Relaxed structures: P-3m1 MgI2(0001) on P63mc InN(0001)A

3 cells of MgI2(0001) on 4 of InN(0001)A, with [01-10] along [11-20]; the film is strained by −1.6% and −1.6% in the plane and +1.1% along its normal. The learned potential PET-MAD placed the film on the substrate, for up to three pairs of terminations. DFT then relaxed up to 6 Å on each side of the interface, with the rest of the substrate held and the rest of the film rigid, and the same atoms of each slab alone.

The interface (18 I, 32 In, 9 Mg and 32 N atoms), relaxed in r2SCAN+rVV10:
91
Lattice="7.0808 0 0 -3.5404 6.1322 0 0 0 53.76" pbc="T T F"
N 3.545 2.076 6.691
N -1.799 5.09 6.696
N 1.802 5.083 6.699
In 1.969 0.907 7.312
In 5.117 0.903 7.31
In 3.544 4.084 7.275
In -0.001 4.304 7.311
N 1.759 1.03 9.468
N 5.324 1.029 9.466
N 0 4.071 9.467
N 3.54 4.085 9.495
In 3.541 2.064 10.148
In -1.789 5.098 10.147
In 1.789 5.098 10.146
In 0 2.042 10.165
N 0 2.044 12.314
N 3.54 2.044 12.314
N -1.77 5.11 12.314
N 1.77 5.11 12.314
In 1.77 1.022 13.008
In 5.311 1.022 13.008
In 0 4.088 13.008
In 3.54 4.088 13.008
N 1.77 1.022 15.176
N 5.311 1.022 15.176
N 0 4.088 15.176
N 3.54 4.088 15.176
In 0 2.044 15.87
In 3.54 2.044 15.87
In -1.77 5.11 15.87
In 1.77 5.11 15.87
N 0 2.044 18.037
N 3.54 2.044 18.037
N -1.77 5.11 18.037
N 1.77 5.11 18.037
In 1.77 1.022 18.731
In 5.311 1.022 18.731
In 0 4.088 18.731
In 3.54 4.088 18.731
N 1.77 1.022 20.899
N 5.311 1.022 20.899
N 0 4.088 20.899
N 3.54 4.088 20.899
In 0 2.044 21.593
In 3.54 2.044 21.593
In -1.77 5.11 21.593
In 1.77 5.11 21.593
N 0.001 2.04 23.759
N 3.535 2.026 23.802
N -1.765 5.113 23.791
N 1.77 5.117 23.795
In 1.742 1.025 24.449
In 5.333 1.035 24.435
In 0.002 4.067 24.416
In 3.544 4.081 24.389
N 0.01 4.045 26.622
N 3.545 4.078 26.636
N 1.717 1.03 26.686
N 5.362 1.049 26.671
In 3.541 2.018 27.113
In 1.762 5.114 27.101
In -1.748 5.099 27.162
In 0.005 2.074 27.53
N -0.055 2.454 29.638
I -1.172 4.129 30.145
I 3.038 1.576 30.216
I 2.501 5.365 30.197
Mg 0.326 1.568 31.379
Mg 0.352 5.675 32.047
Mg 3.826 3.601 32.054
I 5.169 1.595 33.522
I 1.423 3.525 33.528
I -2.101 5.772 33.499
I 2.68 1.585 37.081
I -0.86 3.629 37.081
I 2.68 5.673 37.081
Mg 0.32 1.586 38.768
Mg 3.861 3.63 38.768
Mg 0.32 5.674 38.768
I 5.041 1.585 40.456
I 1.5 3.629 40.456
I -2.04 5.673 40.456
I 2.677 1.579 43.981
I -0.863 3.624 43.981
I 2.677 5.668 43.981
Mg 0.316 1.579 45.661
Mg 3.857 3.623 45.661
Mg 0.316 5.667 45.661
I 5.039 1.579 47.338
I 1.498 3.623 47.338
I -2.042 5.667 47.338

The strained slab of P-3m1 MgI2(0001) alone (18 I and 9 Mg atoms), relaxed in r2SCAN+rVV10:
27
Lattice="7.0808 0 0 -3.5404 6.1322 0 0 0 30.24" pbc="T T F"
I 2.687 1.576 6.547
I -0.853 3.62 6.547
I 2.687 5.664 6.547
Mg 0.328 1.577 8.227
Mg 3.868 3.621 8.227
Mg 0.328 5.665 8.227
I 5.048 1.576 9.909
I 1.508 3.62 9.909
I -2.033 5.664 9.909
I 2.688 1.577 13.435
I -0.852 3.622 13.435
I 2.688 5.666 13.435
Mg 0.328 1.579 15.123
Mg 3.869 3.623 15.123
Mg 0.329 5.667 15.123
I 5.049 1.578 16.811
I 1.508 3.622 16.811
I -2.032 5.666 16.811
I 2.685 1.572 20.336
I -0.855 3.616 20.336
I 2.685 5.66 20.336
Mg 0.325 1.572 22.016
Mg 3.865 3.616 22.016
Mg 0.325 5.66 22.016
I 5.047 1.572 23.693
I 1.506 3.616 23.693
I -2.034 5.66 23.693

The interface (18 I, 32 In, 9 Mg and 32 N atoms), relaxed in r2SCAN+rVV10:
91
Lattice="7.0808 0 0 -3.5404 6.1322 0 0 0 56" pbc="T T F"
In 5.3 1.017 6.537
N 5.31 1.019 8.728
N 1.77 1.018 8.943
N -0.001 4.084 8.938
N 3.542 4.084 8.943
In 0.01 2.048 9.405
In 3.529 2.047 9.409
In -1.77 5.106 9.35
In 1.77 5.094 9.407
N -0.009 2.038 11.606
N 3.55 2.038 11.608
N -1.771 5.11 11.592
N 1.77 5.12 11.608
In 1.77 1.017 12.225
In -0.004 4.089 12.226
In 3.545 4.089 12.226
In 5.311 1.021 12.257
N 1.77 1.022 14.414
N 5.311 1.022 14.414
N 0 4.088 14.414
N 3.54 4.088 14.414
In 0 2.044 15.108
In 3.54 2.044 15.108
In -1.77 5.11 15.108
In 1.77 5.11 15.108
N 0 2.044 17.276
N 3.54 2.044 17.276
N -1.77 5.11 17.276
N 1.77 5.11 17.276
In 1.77 1.022 17.97
In 5.311 1.022 17.97
In 0 4.088 17.97
In 3.54 4.088 17.97
N 1.77 1.022 20.137
N 5.311 1.022 20.137
N 0 4.088 20.137
N 3.54 4.088 20.137
In 0 2.044 20.831
In 3.54 2.044 20.831
In -1.77 5.11 20.831
In 1.77 5.11 20.831
N 0 2.044 22.999
N 3.54 2.044 22.999
N -1.77 5.11 22.999
N 1.77 5.11 22.999
In 1.77 1.022 23.693
In 5.311 1.022 23.693
In 0 4.088 23.693
In 3.54 4.088 23.693
N 5.308 1.024 25.828
N 1.768 1.033 25.877
N 0.01 4.082 25.878
N 3.529 4.085 25.877
In -1.77 5.11 26.461
In -0.041 2.021 26.586
In 3.576 2.024 26.582
In 1.768 5.157 26.586
N 3.585 2.021 28.749
N -1.773 5.112 28.733
N -0.052 2.016 28.756
N 1.765 5.171 28.755
In 1.766 1.077 29.066
In 0.041 4.062 29.074
In 3.489 4.068 29.066
I 3.794 1.901 32.346
I -3.309 6 32.343
I 0.239 3.958 32.403
Mg 1.456 1.886 34.057
Mg -2.154 3.953 34.059
Mg 1.425 6.03 34.064
I -0.927 1.917 35.748
I 2.592 3.962 35.752
I -0.94 5.991 35.758
I 3.774 1.918 39.297
I 0.234 3.962 39.297
I -3.307 6.006 39.297
Mg 1.414 1.919 40.985
Mg -2.126 3.963 40.985
Mg 1.415 6.007 40.985
I -0.946 1.918 42.672
I 2.595 3.962 42.672
I -0.946 6.006 42.672
I 3.771 1.912 46.197
I 0.231 3.957 46.197
I -3.31 6.001 46.197
Mg 1.411 1.912 47.878
Mg -2.13 3.956 47.878
Mg 1.411 6 47.878
I -0.948 1.912 49.555
I 2.592 3.956 49.555
I -0.948 6 49.555
